Relaxed structures from a DFT study of interstitial H near the interface of SiO2 on the polar faces of 4H-SiC

They can include metastable forms and reference structures, such as a clean host or a free molecule. Learned potentials proposed many of the starting structures, and made any amorphous part.

A periodic cell (C182H17O126Si240, net moment 1 μB), relaxed in HSE06:
565
Lattice="10.6704 11.089 0 -11.524 11.089 0 -0.8096 0.6209 25.9901" pbc="T T T"
C 4.058 4.633 0.513
C 3.631 15.723 0.511
C 3.167 7.624 0.637
C 2.739 18.714 0.638
C 0.969 5.3 0.734
C -4.944 6.863 0.713
C 6.155 6.862 0.712
C -2.827 9.031 0.711
C 8.272 9.031 0.713
C -3.561 12.135 0.744
C 7.535 12.136 0.744
C -6.589 12.722 0.659
C 4.507 12.722 0.658
C 0.542 16.389 0.734
C 1.886 2.381 0.774
C -1.084 3.052 0.804
C -1.914 6.068 0.816
C 0.181 8.29 0.815
C -5.794 9.817 0.792
C 5.305 9.816 0.791
C -8.781 10.561 0.773
C 2.317 10.561 0.771
C -0.674 11.203 0.779
C 10.423 11.203 0.78
C 1.459 13.47 0.772
C -1.51 14.14 0.804
C -4.492 14.978 0.79
C 6.604 14.979 0.79
C -2.34 17.156 0.816
C -0.246 19.379 0.816
Si 2.751 5.851 1.181
Si -7.897 13.986 1.244
Si 3.2 13.988 1.241
Si 2.324 16.941 1.18
Si -6.223 8.086 1.342
Si 4.875 8.085 1.339
Si -4.065 10.327 1.282
Si 7.033 10.327 1.283
Si -5.789 16.217 1.303
Si 5.307 16.218 1.302
Si 0.606 3.579 1.398
Si -2.362 4.32 1.401
Si -0.228 6.585 1.447
Si -3.246 7.322 1.357
Si 1.893 8.818 1.353
Si -1.119 9.5 1.385
Si -7.064 11.043 1.373
Si 4.034 11.043 1.371
Si -10.066 11.751 1.394
Si 1.031 11.751 1.392
Si -4.928 13.264 1.363
Si 6.169 13.265 1.363
Si 0.18 14.668 1.398
Si -2.788 15.409 1.401
Si -0.654 17.674 1.447
Si -3.672 18.41 1.357
Si 1.466 19.908 1.355
Si -1.544 20.589 1.388
Si -1.892 12.454 1.511
Si 9.205 12.454 1.511
C 2.75 5.842 3.132
C 2.323 16.932 3.131
C -3.224 7.319 3.239
C -6.222 8.073 3.224
C 4.878 8.07 3.22
C 1.904 8.804 3.238
C -4.065 10.313 3.199
C 7.033 10.313 3.2
C -7.064 11.036 3.249
C 4.035 11.036 3.248
C -4.931 13.24 3.246
C 6.166 13.241 3.246
C -7.904 13.986 3.17
C 3.194 13.99 3.165
C -5.797 16.199 3.202
C 5.299 16.201 3.201
C -3.649 18.408 3.239
C 1.477 19.895 3.24
C 0.618 3.608 3.273
C -2.363 4.357 3.271
C -0.223 6.572 3.298
C -1.102 9.52 3.263
C -10.057 11.757 3.271
C 1.041 11.757 3.268
C -1.923 12.476 3.343
C 9.174 12.477 3.343
C 0.192 14.698 3.273
C -2.789 15.446 3.272
C -0.649 17.66 3.298
C -1.526 20.61 3.267
Si 2.341 4.124 3.827
Si 4.447 6.34 3.828
Si -4.508 8.572 3.84
Si 6.591 8.571 3.839
Si -6.216 14.475 3.848
Si 4.881 14.478 3.848
Si 1.914 15.216 3.827
Si 4.02 17.431 3.828
Si 0.209 1.895 3.928
Si -0.654 4.844 3.898
Si -3.662 5.595 3.859
Si 1.496 7.07 3.856
Si -1.519 7.804 3.893
Si -7.492 9.307 3.871
Si 3.607 9.306 3.864
Si 0.614 10.025 3.879
Si -2.374 10.75 3.905
Si 8.725 10.75 3.906
Si -5.355 11.518 3.867
Si 5.744 11.518 3.868
Si -8.34 12.268 3.863
Si 2.758 12.271 3.856
Si -0.217 12.985 3.929
Si -3.227 13.722 3.897
Si 7.87 13.722 3.897
Si -1.08 15.933 3.899
Si -4.088 16.683 3.859
Si 1.07 18.161 3.856
Si -1.944 18.893 3.893
Si 0.19 21.115 3.886
C 2.343 4.123 5.736
C -3.657 5.596 5.748
C 4.453 6.34 5.731
C 1.492 7.066 5.749
C -4.51 8.566 5.738
C 6.592 8.565 5.738
C 2.761 12.28 5.75
C -6.213 14.468 5.747
C 4.886 14.473 5.748
C 1.916 15.219 5.737
C -4.083 16.684 5.749
C 4.025 17.434 5.73
C 1.066 18.164 5.75
C 0.2 1.897 5.8
C -0.656 4.848 5.774
C -1.517 7.805 5.774
C -7.491 9.305 5.763
C 3.619 9.292 5.75
C 0.603 10.023 5.766
C -2.379 10.755 5.784
C 8.724 10.754 5.783
C -5.358 11.506 5.757
C 5.747 11.507 5.757
C -8.341 12.261 5.763
C -0.23 12.989 5.8
C -3.23 13.721 5.775
C 7.869 13.721 5.775
C -1.082 15.94 5.775
C -1.939 18.897 5.773
C 0.194 21.119 5.778
Si 0.64 3.628 6.383
Si -2.371 4.361 6.375
Si 2.763 5.84 6.384
Si -0.218 6.577 6.372
Si -3.236 7.327 6.364
Si -6.214 8.068 6.372
Si 4.889 8.062 6.372
Si 1.906 8.794 6.39
Si -1.095 9.529 6.401
Si -4.087 10.278 6.398
Si 7.016 10.277 6.398
Si -7.062 11.026 6.393
Si 4.037 11.027 6.392
Si -10.043 11.757 6.406
Si 1.055 11.757 6.406
Si -1.948 12.484 6.388
Si 9.151 12.484 6.388
Si -4.941 13.225 6.38
Si 6.159 13.228 6.379
Si -7.912 13.98 6.389
Si 3.187 13.989 6.389
Si 0.213 14.719 6.383
Si -2.797 15.45 6.375
Si -5.795 16.198 6.362
Si 5.302 16.203 6.362
Si 2.335 16.936 6.385
Si -0.643 17.668 6.372
Si -3.658 18.416 6.364
Si 1.48 19.888 6.391
Si -1.513 20.62 6.401
H 2.334 10.526 7.045
C -0.214 6.58 8.246
C -3.237 7.334 8.238
C -5.798 16.201 8.243
C 5.299 16.203 8.243
C -0.639 17.674 8.246
C -3.662 18.423 8.237
C 0.645 3.628 8.258
C -2.366 4.358 8.251
C 2.761 5.838 8.28
C -6.211 8.066 8.265
C 4.887 8.064 8.266
C -9.19 8.799 8.28
C 1.903 8.779 8.294
C -1.088 9.536 8.284
C -4.085 10.281 8.288
C 7.018 10.279 8.288
C -7.064 11.022 8.287
C 4.053 11.028 8.303
C -10.045 11.76 8.293
C 1.038 11.774 8.309
C -1.952 12.481 8.259
C 9.15 12.481 8.258
C -4.946 13.216 8.26
C 6.156 13.218 8.26
C -7.911 13.973 8.285
C 3.187 13.977 8.287
C 0.218 14.722 8.259
C -2.793 15.447 8.251
C 2.332 16.933 8.28
C -1.511 20.626 8.283
Si -1.057 3.106 8.848
Si -1.936 6.115 8.824
Si -1.484 14.195 8.849
Si -4.533 14.947 8.835
Si 6.565 14.949 8.835
Si -2.361 17.205 8.824
Si 1.053 5.346 8.911
Si -4.934 6.833 8.888
Si -7.908 7.568 8.916
Si 3.192 7.56 8.919
Si 0.192 8.297 8.905
Si -2.804 9.047 8.904
Si -5.79 9.785 8.922
Si 5.315 9.782 8.926
Si -8.766 10.524 8.916
Si 2.332 10.524 8.921
Si -11.761 11.267 8.908
Si -0.672 11.268 8.912
Si -3.653 12.009 8.916
Si 7.448 12.008 8.916
Si -6.643 12.74 8.94
Si 4.46 12.748 8.945
Si -9.614 13.491 8.925
Si 1.482 13.498 8.929
Si -7.489 15.695 8.917
Si 3.607 15.701 8.918
Si 0.625 16.439 8.911
Si -5.359 17.92 8.888
Si -0.228 19.391 8.901
Si -3.225 20.135 8.903
C -1.044 3.093 10.707
C -1.935 6.121 10.67
C -1.47 14.182 10.707
C -4.541 14.936 10.683
C 6.556 14.938 10.683
C -2.361 17.21 10.67
C 1.052 5.343 10.818
C -4.932 6.831 10.783
C -7.904 7.568 10.819
C 3.195 7.566 10.822
C 0.192 8.295 10.792
C -2.803 9.045 10.796
C -5.789 9.784 10.824
C 5.311 9.783 10.827
C -8.77 10.525 10.802
C 2.328 10.524 10.809
C -11.766 11.275 10.797
C -0.67 11.274 10.801
C -3.647 12.012 10.824
C 7.451 12.012 10.824
C -9.616 13.499 10.828
C 1.482 13.501 10.832
C -7.485 15.697 10.822
C 3.611 15.7 10.822
C 0.625 16.432 10.818
C -5.358 17.919 10.783
C -0.232 19.385 10.789
C -3.228 20.134 10.795
C -6.645 12.739 10.867
C 4.453 12.742 10.87
Si -2.365 4.355 11.089
Si -2.792 15.443 11.088
Si -5.326 5.094 11.386
Si -0.259 6.56 11.395
Si -3.216 7.299 11.385
Si -9.201 8.8 11.416
Si 1.896 8.798 11.418
Si -1.086 9.542 11.395
Si -4.079 10.281 11.438
Si 7.021 10.28 11.438
Si -10.053 11.765 11.405
Si 1.044 11.766 11.407
Si -4.92 13.254 11.449
Si 6.179 13.255 11.45
Si -5.752 16.181 11.386
Si -0.685 17.651 11.394
Si -3.642 18.388 11.385
Si -1.51 20.632 11.392
Si -1.51 1.426 11.451
Si 0.603 3.622 11.455
Si 2.764 5.842 11.452
Si -6.197 8.061 11.462
Si 4.902 8.059 11.464
Si -7.076 10.998 11.479
Si 4.023 10.999 11.481
Si -1.938 12.515 11.453
Si -7.924 13.99 11.499
Si 3.174 13.993 11.501
Si 0.176 14.712 11.456
Si 2.337 16.934 11.452
C -2.358 4.337 12.811
C -2.785 15.426 12.811
C -5.28 5.081 13.264
C -0.286 6.53 13.294
C -3.197 7.268 13.279
C -9.22 8.796 13.289
C 1.877 8.794 13.291
C -1.082 9.557 13.262
C -4.078 10.28 13.325
C 7.02 10.28 13.325
C -10.049 11.767 13.261
C 1.048 11.767 13.263
C -5.707 16.17 13.264
C -0.713 17.62 13.293
C -3.623 18.357 13.278
C -1.508 20.646 13.26
C -1.515 1.452 13.426
C 0.563 3.626 13.406
C 2.784 5.857 13.354
C -6.179 8.055 13.402
C 4.919 8.054 13.403
C -7.078 10.98 13.401
C 4.02 10.98 13.402
C -1.943 12.541 13.427
C -4.904 13.267 13.378
C 6.194 13.267 13.379
C 0.135 14.715 13.407
C 2.357 16.948 13.354
C -7.943 14.011 13.459
C 3.155 14.011 13.461
Si -0.905 4.791 13.84
Si -3.459 5.435 13.787
Si -1.502 7.813 13.841
Si -1.332 15.882 13.84
Si -3.887 16.525 13.786
Si -1.929 18.902 13.84
Si -2.742 2.881 13.87
Si -6.543 6.298 13.917
Si 4.554 6.297 13.917
Si 1.42 7.07 13.891
Si -10.48 10.046 13.879
Si 0.617 10.045 13.88
Si -2.369 10.774 13.925
Si 8.729 10.774 13.925
Si -3.17 13.97 13.87
Si 0.993 18.16 13.89
Si 0.223 1.873 13.988
Si 2.244 4.196 14.039
Si -4.434 8.525 13.956
Si 6.664 8.526 13.956
Si -7.543 9.214 14.03
Si 3.554 9.214 14.031
Si -5.356 11.519 13.963
Si 5.743 11.519 13.964
Si -8.364 12.236 13.958
Si 2.733 12.236 13.959
Si -0.204 12.962 13.99
Si -6.176 14.504 13.956
Si 4.922 14.504 13.957
Si 1.817 15.286 14.038
C -2.378 4.406 15.128
C -2.806 15.496 15.127
H 1.259 7.139 15.338
H 0.833 18.231 15.337
O -6.305 6.161 15.545
O 4.792 6.161 15.545
O -1.559 7.942 15.471
O -10.429 10.213 15.523
O 0.668 10.213 15.524
O -1.985 19.031 15.47
O 0.425 1.656 15.648
O -4.105 8.56 15.585
O 6.993 8.56 15.585
O -7.774 8.938 15.647
O 3.324 8.938 15.648
O -2.363 10.511 15.555
O 8.736 10.511 15.555
O -5.462 11.535 15.579
O 5.636 11.535 15.58
O -8.575 12.116 15.587
O 2.522 12.116 15.589
O -0.003 12.745 15.65
O -6.013 14.718 15.586
O 5.085 14.719 15.586
O 1.988 4.486 15.654
O 1.561 15.575 15.654
Si -2.61 9.001 16.12
Si -3.036 20.09 16.119
H -2.396 4.447 16.212
Si -9.998 11.631 16.213
Si 1.099 11.631 16.214
H -2.824 15.537 16.212
Si -6.343 16.002 16.513
Si 4.755 16.003 16.513
H -0.705 1.766 17.083
Si 2.396 5.136 17.089
O 2.439 6.751 17.084
Si -8.027 8.247 17.107
Si 3.072 8.246 17.108
Si -5.31 11.841 17.142
Si 5.788 11.841 17.143
H -1.132 12.854 17.083
Si 1.969 16.225 17.089
O 2.012 17.84 17.083
O -4.079 12.865 17.325
O 7.019 12.865 17.325
O -7.649 15.66 17.397
O 3.448 15.66 17.397
O -4.833 5.278 17.649
O -5.26 16.366 17.648
O -2.348 8.944 17.687
O -6.643 12.555 17.739
O 4.455 12.555 17.739
O -2.774 20.033 17.686
O -6.572 8.191 17.794
O 4.527 8.191 17.793
O -9.879 11.491 17.813
O 1.219 11.491 17.814
O -1.084 1.551 17.944
O -5.039 10.409 17.86
O 6.059 10.41 17.862
O -1.511 12.64 17.944
O -9.024 9.096 18.057
O 2.075 9.096 18.059
O 1.504 4.593 18.324
O 1.077 15.682 18.323
Si -2.921 13.248 18.383
Si 8.176 13.248 18.384
O -2.389 3.781 18.509
O -2.816 14.869 18.508
Si -5.528 9.073 18.637
Si 5.57 9.073 18.638
O -2.156 6.481 18.708
O -2.583 17.569 18.708
Si -2.714 7.988 18.931
Si -9.624 10.319 18.932
Si 1.474 10.319 18.933
Si -3.14 19.077 18.931
O -4.324 8.075 19.038
O -4.75 19.164 19.039
Si -6.979 13.309 19.137
Si 4.118 13.309 19.137
Si -5.228 5.039 19.243
Si -5.655 16.128 19.242
O -8.54 13.698 19.272
O 2.558 13.698 19.272
O -6.051 14.576 19.41
O 5.046 14.577 19.411
Si -2.41 5.074 19.483
Si -2.837 16.163 19.483
Si 1.881 3.715 19.647
Si 1.454 14.804 19.646
H -6.277 5.938 19.714
O 0.066 10.018 19.655
H -6.704 17.027 19.713
O -0.36 21.109 19.655
O -3.351 12.551 19.779
O 7.747 12.551 19.78
O -6.238 9.559 19.989
O 4.859 9.558 19.989
O -3.886 5.23 20.128
O -4.313 16.319 20.127
O 0.525 3.013 20.184
O -8.589 10.66 20.152
O 2.508 10.66 20.153
O 0.099 14.102 20.184
O -2.054 8.595 20.259
O -6.57 12.255 20.279
O 4.527 12.255 20.28
O -2.479 19.684 20.258
O -1.32 4.851 20.647
O -1.747 15.94 20.646
Si -7.042 10.769 20.666
Si 4.055 10.769 20.666
Si -1.009 9.688 20.814
Si -1.435 20.777 20.814
O 2.434 4.659 20.872
O 2.007 15.748 20.872
Si -0.516 3.6 21.289
O -1.851 10.976 21.309
O 9.245 10.976 21.31
Si -2.85 12.253 21.279
Si 8.247 12.253 21.279
Si -0.943 14.689 21.289
O -1.553 2.458 21.735
O -1.981 13.548 21.734
O 1.057 6.697 21.764
O 0.63 17.786 21.765
O -0.242 9.01 22.07
O -0.669 20.099 22.07
Si 1.656 5.245 22.174
O -6.58 10.687 22.217
O 4.517 10.687 22.218
O -4.175 12.027 22.205
O 6.923 12.027 22.205
Si 1.229 16.334 22.174
O 0.414 4.217 22.484
O -0.013 15.306 22.483
Si 0.197 7.633 22.765
Si -0.23 18.723 22.765
Si -5.473 11.531 23.063
Si 5.625 11.531 23.064
O -1.121 6.788 23.224
O -1.548 17.878 23.225
O 2.536 5.492 23.51
O 2.108 16.582 23.509
O -6.299 12.659 23.843
O 4.799 12.66 23.842
O 1.148 7.92 24.049
O 0.721 19.01 24.049
O -2.265 4.462 24.13
O -2.692 15.552 24.13
O -7.403 14.789 24.244
O 3.693 14.79 24.242
O -1.34 2.034 24.34
O -6.024 5.997 24.326
O -7.165 8.188 24.287
O -4.424 8.249 24.304
O 3.933 8.187 24.287
O -4.932 10.653 24.294
O 6.166 10.653 24.295
O -1.767 13.123 24.339
O -6.45 17.085 24.326
O -4.85 19.338 24.304
O -8.719 10.118 24.353
O 2.378 10.118 24.352
O -2.387 10.38 24.359
O -11.098 11.253 24.355
O -0.001 11.253 24.353
O -8.895 12.672 24.385
O 2.203 12.672 24.384
O -2.813 21.469 24.36
Si -1.504 5.877 24.494
Si -1.931 16.966 24.494
Si -7.845 16.263 24.617
Si 3.252 16.264 24.616
Si -5.782 7.517 24.837
Si 5.316 7.516 24.837
Si -8.66 8.565 24.779
Si 2.438 8.564 24.778
Si -3.785 9.678 24.848
Si 7.313 9.677 24.849
Si -7.442 13.293 24.764
Si 3.655 13.293 24.763
Si -9.599 11.325 24.922
Si 1.499 11.325 24.921
Si -1.466 11.632 24.908
Si 9.631 11.632 24.909
Si -2.3 3.123 25.071
Si -2.726 14.212 25.071
O -0.098 5.666 25.314
O -0.525 16.755 25.314
O -2.541 6.765 25.374
O -4.076 13.233 25.359
O 7.021 13.233 25.36
O -2.967 17.854 25.375
H 0.994 3.01 25.67
H -0.648 8.864 25.71
H -6.633 10.449 25.69
H 4.467 10.449 25.688
H 0.566 14.1 25.668
H -5.271 15.586 25.686
H 5.825 15.588 25.686
H -1.075 19.954 25.712
